Relaxed structures: amorphous In51Zn29Al20 oxide

A learned potential made each cell by melting and quenching, and DFT then relaxed it at 0 K.

A cell of the glass, with its volume free (Al8In22O57Zn12), relaxed in r2SCAN+rVV10:
99
Lattice="10.7262 0 0 0 10.7262 0 0 0 10.7262" pbc="T T T"
In 7.324 6.267 0.071
O 3.967 0.339 0.172
O 1.385 1.315 0.281
Zn 5.281 9.643 0.482
O 0.075 3.848 0.584
In 8.112 10.573 0.625
O 9.958 9.446 0.678
O 0.975 6.367 0.766
In 2.522 7.661 0.928
In 4.886 1.971 1.022
O 3.603 3.705 1.015
O 9.192 6.01 0.952
O 7.356 8.453 1.227
O 6.361 0.528 1.446
O 6.541 3.444 1.424
Zn 1.812 3.047 1.511
O 5.915 6.313 1.585
In 0.76 10.623 1.804
Al 10.657 5.224 1.935
Zn 5.101 4.692 2.035
In 9.256 7.903 1.985
O 9.164 1.133 2.103
O 5.008 9.114 2.418
Zn 7.958 2.847 2.594
Al 6.209 7.733 2.626
O 1.287 4.426 2.945
O 1.271 1.632 3.043
O 2.698 7.25 2.971
O 2.283 9.741 2.981
O 4.259 1.647 3.147
O 9.339 4.172 3.227
O 10.457 6.612 3.215
In 5.817 0.179 3.434
O 10.221 9.576 3.372
O 7.813 7.443 3.588
Al 9.24 0.315 3.659
O 4.464 4.676 3.82
Zn 2.658 5.465 3.812
Al 3.736 8.615 3.791
O 6.76 2.177 4.121
O 5.174 7.543 4.14
In 0.184 3.042 4.155
In 0.844 8.11 4.214
O 7.705 10.345 4.161
In 2.698 0.642 4.316
In 8.854 5.793 4.59
In 4.924 2.952 4.807
O 9.665 1.497 4.872
O 4.433 10.079 4.854
O 2.515 8.473 5.275
In 8.119 8.698 5.304
O 7.001 5.184 5.36
In 5.157 6.047 5.457
Zn 7.906 1.912 5.577
O 3.089 5.87 5.733
O 9.927 7.638 5.653
O 3.357 1.961 5.874
O 0.891 3.699 6.033
O 1.199 0.166 6.082
Zn 5.347 9.546 6.546
O 9.217 5.147 6.633
O 6.641 8.017 6.562
O 5.247 3.842 6.799
O 8.54 9.972 7.036
O 5.895 0.603 7.145
In 2.467 9.373 7.133
In 1.606 1.923 7.2
Zn 10.405 10.337 7.167
O 8.049 2.557 7.305
Al 10.459 4.168 7.313
In 7.245 4.495 7.364
In 2.557 5.062 7.459
Zn 10.367 7.123 7.49
In 4.551 2.011 7.84
O 4.202 8.462 7.758
O 0.748 8.698 8.044
O 0.564 5.489 8.242
In 7.669 0.793 8.324
O 10.684 2.728 8.256
O 2.742 0.444 8.38
O 2.83 3.233 8.41
In 7.614 8.419 8.411
O 3.678 5.857 9.029
O 10.223 0.078 9.116
O 6.288 6.997 9.148
Al 4.564 7.373 9.087
O 9.446 7.767 9.227
O 7.895 4.764 9.355
O 6.971 9.987 9.625
O 5.348 2.747 9.667
Al 10.677 9.151 9.685
Zn 3.888 4.151 9.895
Al 2.469 0.167 10.108
Zn 10.588 5.602 10.095
O 8.288 1.699 10.179
In 10.329 2.097 10.16
Zn 7.158 3.267 10.299
O 4.185 8.116 10.607
O 1.603 9.375 10.579

A cell of the glass, with its volume free (Al9In21O57Zn12), relaxed in r2SCAN+rVV10:
99
Lattice="10.6694 0 0 0 10.6694 0 0 0 10.6694" pbc="T T T"
O 4.266 10.643 0.047
O 6.009 4.287 0.145
Zn 0.609 3.975 0.274
Al 5.578 6.056 0.439
O 1.032 9.883 0.426
Zn 9.044 6.026 0.538
O 4.946 7.852 0.637
In 7.88 8.813 0.678
In 10.478 0.905 0.884
Zn 7.586 3.412 0.864
Al 5.448 0.875 0.992
O 7.263 6.709 1.108
Zn 4.127 3.898 1.15
O 2.071 7.205 1.538
O 6.618 10.349 1.535
O 8.86 2.089 1.61
O 2.23 3.888 1.699
O 10.206 5.112 1.897
O 4.725 2.081 2.119
O 4.872 5.625 2.091
In 1.127 9.101 2.308
O 9.218 9.363 2.283
In 3.996 7.565 2.571
O 0.751 0.778 2.81
In 1.336 5.586 2.81
In 8.073 0.425 2.864
O 7.295 4.001 2.867
O 3.051 9.359 3.042
In 2.38 2.404 3.237
In 6.705 6.05 3.25
In 9.418 3.592 3.26
O 0.651 7.629 3.83
O 5.637 7.918 3.784
In 5.827 2.711 3.874
Zn 9.447 8.368 3.927
O 0.897 3.746 3.977
O 6.436 0.687 4.142
O 9.188 1.647 4.142
O 2.809 6.257 4.137
O 8.431 6.789 4.157
Al 0.147 0.861 4.593
Zn 3.204 10.194 4.641
O 3.879 3.125 4.708
O 2.047 1.074 4.916
O 9.918 9.983 4.991
O 5.673 5.737 5.237
Zn 3.699 5.005 5.271
Al 1.856 7.349 5.29
O 9.372 4.076 5.367
Al 5.296 7.484 5.457
O 6.769 3.08 5.653
In 9.323 6.05 5.819
Zn 0.67 3.77 5.916
In 6.21 10.401 5.927
O 3.612 7.808 6.004
O 1.34 8.892 6.124
O 10.622 1.731 6.157
In 8.552 2.191 6.183
O 0.838 6.093 6.199
O 4.178 10.632 6.215
O 6.412 8.427 6.454
In 3.323 1.934 6.615
Al 10.35 9.358 6.574
In 5.935 4.432 6.969
O 9.402 7.892 6.973
O 7.654 0.485 7.112
O 3.85 5.178 7.212
O 1.777 3.227 7.418
In 2.804 9.331 7.527
O 4.85 2.681 7.783
O 9.244 5.301 7.838
O 10.353 10.268 8.047
O 2.454 0.607 8.221
In 0.525 1.558 8.182
O 6.438 6.228 8.195
Zn 4.574 6.699 8.165
In 7.652 7.847 8.172
In 0.254 6.406 8.274
O 9.234 2.342 8.404
O 7.018 3.572 8.542
Al 8.668 3.97 8.808
Zn 2.934 4.224 8.751
O 1.382 8.036 8.845
O 4.039 8.431 8.888
In 7.837 0.754 9.121
Al 5.533 3.04 9.457
O 6.705 9.27 9.507
O 1.373 5.29 9.663
Zn 10.548 9.185 9.675
O 9.195 7.604 9.919
O 4.154 5.776 9.954
Zn 2.867 1.228 10.051
O 3.808 2.951 10.092
Al 5.019 9.159 10.143
In 2.583 7.066 10.248
O 0.965 2.093 10.282
O 6.388 1.707 10.356
O 9.132 4.243 10.448
O 9.037 10.47 10.459

A cell of the glass, with its volume free (Al9In21O57Zn12), relaxed in r2SCAN+rVV10:
99
Lattice="10.6865 0 0 0 10.6865 0 0 0 10.6865" pbc="T T T"
Zn 4.818 5.373 0.062
O 9.324 3.66 0.18
O 6.269 4.083 0.152
O 4.402 1.44 0.301
O 1.579 2.403 0.298
In 2.389 7.217 0.279
Al 7.276 7.271 0.498
O 7.714 1.023 0.573
O 7.527 8.955 0.793
O 10.572 0.163 0.94
Zn 2.261 4.202 1.035
Zn 9.721 5.483 1.301
O 0.996 5.648 1.286
O 3.955 6.325 1.468
Al 1.007 1.334 1.624
O 4.806 8.965 1.551
In 8.856 2.366 1.855
Zn 6.76 4.673 1.946
Al 3.933 1.708 1.952
O 6.654 6.646 2.024
O 1.969 8.254 2.09
O 2.527 0.629 2.181
O 3.466 3.359 2.249
Zn 10.024 9.425 2.208
In 6.308 10.176 2.429
Al 5.006 7.385 2.536
O 9.726 7.431 2.485
O 8.656 4.446 2.553
O 0.135 2.387 2.713
O 5.293 1.28 2.95
Al 2.23 9.736 3.003
In 1.011 6.65 3.138
O 8.292 9.961 3.085
O 6.1 3.971 3.573
O 0.601 10.019 3.62
O 7.88 1.955 3.652
In 8.069 7.837 3.773
O 6.025 8.514 3.759
In 4.069 4.518 3.914
O 4.266 6.632 4.052
Al 6.192 2.249 4.348
O 2 4.783 4.33
O 3.432 9.742 4.253
In 0.673 3.074 4.634
In 8.133 4.408 4.572
In 8.407 0.301 4.93
O 7.6 6.304 5.023
O 0.769 7.137 5.07
Zn 0.221 8.939 5.149
O 6.064 0.583 5.293
In 3.847 0.835 5.311
O 4.623 2.84 5.256
In 4.624 8.37 5.34
O 10.045 4.524 5.488
O 8.923 8.95 5.477
O 2.013 1.747 5.561
O 9.999 1.635 5.703
Zn 2.235 6.133 5.825
O 7.221 3.047 5.882
O 3.347 7.425 6.735
Zn 7.625 6.98 6.797
O 3.96 10.113 6.906
Al 10.288 5.428 7.012
O 6.112 8.264 6.983
O 0.586 9.55 6.968
O 8.023 0.252 7.107
In 0.89 0.946 7.077
In 5.613 3.553 7.161
In 8.719 2.278 7.28
Zn 9.242 9.35 7.376
In 5.988 10.495 7.369
O 4.04 4.898 7.471
O 1.282 5.554 7.502
O 9.413 6.879 7.577
O 6.668 5.447 7.798
In 2.374 8.878 7.962
O 9.625 4.182 8.144
In 4.973 6.788 8.101
O 4.866 1.859 8.259
O 1.88 3.008 8.337
Al 2.531 4.65 8.309
O 10.171 1.329 8.616
O 7.26 2.86 8.623
O 1.931 0.081 8.901
O 9.155 9.405 9.336
In 3.106 1.659 9.4
In 7.896 4.718 9.4
Zn 9.913 7.474 9.377
O 3.689 8.056 9.404
O 6.293 10.318 9.473
In 0.104 3.037 9.574
O 0.977 8.166 9.691
Zn 0.27 10.204 9.834
O 2.94 5.096 9.986
O 5.981 6.972 10.033
In 6.18 1.94 10.092
Al 7.888 10.175 10.303
Zn 5.119 8.953 10.354
O 8.68 6.398 10.519

A cell of the glass, with its volume free (Al8In22O57Zn12), relaxed in r2SCAN+rVV10:
99
Lattice="10.7106 0 0 0 10.7106 0 0 0 10.7106" pbc="T T T"
Zn 9.327 6.751 0.401
O 4.527 1.28 0.542
Zn 6.161 7.661 0.547
In 0.178 4.192 0.581
O 8.749 4.967 0.585
In 0.999 1.07 0.732
O 10.097 8.486 0.745
Zn 3.802 9.403 0.898
In 3.325 3.12 1.034
O 5.692 5.797 1.038
O 7.098 2.695 1.115
Zn 8.53 9.745 1.083
O 2.25 4.926 1.39
O 2.967 7.566 1.524
O 2.096 10.122 1.53
Zn 8.84 1.936 1.597
O 9.946 0.384 1.722
Al 5.742 1.667 1.698
In 1.055 8.321 2.038
O 5.423 8.708 1.956
O 2.111 2.015 2.266
In 6.507 4.452 2.283
O 4.934 2.978 2.62
O 6.319 0.429 2.701
O 10.578 3.787 2.663
O 0.117 6.6 2.916
O 8.232 9.276 2.978
In 1.514 5.133 3.339
In 4.301 7.345 3.325
Al 6.469 9.405 3.283
In 2.508 0.398 3.506
O 7.994 4.908 3.595
O 8.64 2.035 3.686
Al 9.271 3.724 3.817
In 9.763 10.622 3.81
O 0.613 9.076 3.932
O 5.398 5.147 4.1
O 3.487 9.31 4.052
Zn 6.958 1.298 4.323
O 6.225 7.601 4.257
O 0.694 0.97 4.473
O 2.853 6.575 4.592
In 10.074 7.498 4.658
In 4.379 3.353 4.775
Al 6.961 5.858 4.787
O 2.236 3.968 4.885
O 3.662 1.395 4.954
O 6.338 10.135 4.984
O 9.9 4.019 5.444
O 8.345 6.85 5.443
In 2.214 8.561 5.544
O 9.233 9.488 5.612
In 0.811 2.565 5.661
O 6.216 2.062 5.91
In 7.314 8.616 5.979
O 0.801 7.073 6.153
In 4.81 0.286 6.285
O 7.184 4.83 6.285
Zn 2.779 5.456 6.263
O 4.185 4.034 6.807
Al 8.886 4.643 6.787
O 3.847 9.143 6.947
O 1.16 9.858 6.88
Al 10.145 10.055 7.025
O 9.735 1.036 7.103
In 7.767 1.602 7.318
Zn 5.964 3.909 7.49
O 1.179 2.788 7.597
O 6.734 10.514 7.8
O 9.38 5.941 7.864
O 6.703 8.023 7.874
O 8.858 3.332 7.985
O 3.827 1.164 8.097
O 2.345 5.48 8.196
In 0.578 6.603 8.171
Zn 4.767 8.194 8.364
O 9.323 9.215 8.382
In 2.947 3.282 8.465
In 2.52 10.15 8.489
Zn 7.747 6.54 8.598
Zn 10.574 1.984 8.738
O 6.498 2.412 8.837
Al 7.622 9.285 8.992
O 6.622 5.058 9.083
O 1.663 8.181 9.235
O 0.809 0.242 9.524
In 5.482 0.683 9.492
O 4.508 6.882 9.729
O 4.281 9.622 9.737
Zn 0.024 9.174 9.784
In 7.965 3.57 9.922
O 4.182 4.018 10.039
Al 5.259 5.356 10.099
O 7.735 7.78 10.196
O 1.69 2.841 10.331
O 0.426 6.024 10.291
In 2.523 6.471 10.436
O 7.341 10.387 10.384
O 9.743 2.463 10.553

A cell of the glass, with its volume free (Al9In21O57Zn12), relaxed in r2SCAN+rVV10:
99
Lattice="10.6726 0 0 0 10.6726 0 0 0 10.6726" pbc="T T T"
Zn 7.46 2.45 0.077
O 1.959 7.262 0.069
In 2.383 2.619 0.341
O 9.08 5.136 0.261
O 1.26 4.389 0.694
In 10.271 0.601 0.754
Zn 10.08 3.697 0.955
In 3.965 7.064 0.958
O 8.98 7.815 1.2
O 6.228 6.107 1.376
In 0.381 7.781 1.393
Zn 8.121 6.075 1.572
In 5.208 4.234 1.683
In 2.575 10.433 1.721
O 1.22 1.45 1.807
O 6.759 2.854 1.779
O 6.296 10.357 1.893
O 3.484 3.07 1.985
O 3.602 8.579 2.299
Zn 8.049 9.179 2.279
O 8.968 0.237 2.364
O 0.826 9.514 2.419
Zn 2.034 4.636 2.584
O 9.741 3.093 2.697
O 3.704 5.836 2.894
O 1.009 6.463 2.937
O 3.757 0.609 3.14
In 7.372 1.374 3.089
In 5.149 9.627 3.501
O 8.591 5.679 3.565
O 6.887 8.252 3.629
Zn 0.478 2.135 3.722
Al 3.649 2.285 3.798
O 4.877 3.645 3.874
Al 8.974 3.958 3.981
In 2.692 7.466 3.983
Al 0.17 9.714 4.043
O 2.089 3.289 4.221
O 9.45 8.648 4.155
Al 7.332 6.715 4.318
Zn 10.294 6.852 4.299
Al 4.433 5.229 4.443
O 7.649 2.934 4.608
O 6.577 0.138 4.731
O 0.114 0.587 4.827
O 5.988 5.818 4.828
O 1.362 8.75 4.943
O 4.174 8.651 5.055
O 10.091 3.633 5.289
O 4.363 1.634 5.369
Zn 5.866 3.032 5.491
O 3.225 5.907 5.533
In 7.852 9.219 5.58
O 0.369 6.119 5.884
O 7.962 7.115 5.946
In 1.308 4.214 6.126
Al 5.432 0.499 6.266
In 2.728 9.462 6.304
Zn 8.621 2.981 6.467
Zn 10.47 0.374 6.735
Zn 6.524 5.585 6.768
O 5.086 4.17 6.881
O 6.531 1.736 7.046
O 6.303 9.686 7.067
In 9.519 6.451 7.18
O 9.084 9.678 7.217
O 1.092 2.486 7.321
Al 3.531 6.212 7.29
O 4.06 0.026 7.415
O 8.194 4.701 7.36
O 1.35 10.248 7.694
O 9.28 1.684 7.753
O 5.216 6.585 7.839
O 3.034 7.926 7.789
O 2.309 5.13 7.925
Zn 5.049 8.572 8.053
In 2.56 1.279 8.214
In 7.688 0.328 8.265
In 5.46 2.954 8.516
Al 10.514 2.508 8.759
O 10.248 4.286 8.814
O 0.007 7.249 8.786
O 7.981 6.616 9.023
Al 8.526 4.838 9.244
In 1.762 8.88 9.278
O 3.648 2.569 9.381
O 6.892 4.105 9.637
In 1.174 5.557 9.579
O 6.249 1.302 9.702
In 9.035 8.321 9.71
O 1.02 1.593 9.757
In 6.012 6.165 9.812
O 7.685 9.806 9.972
O 5.16 8.174 10.111
O 9.346 2.222 10.396
O 3.242 10.267 10.41
O 0.075 9.444 10.472
O 4.229 5.246 10.619
In 5.571 10.199 10.625
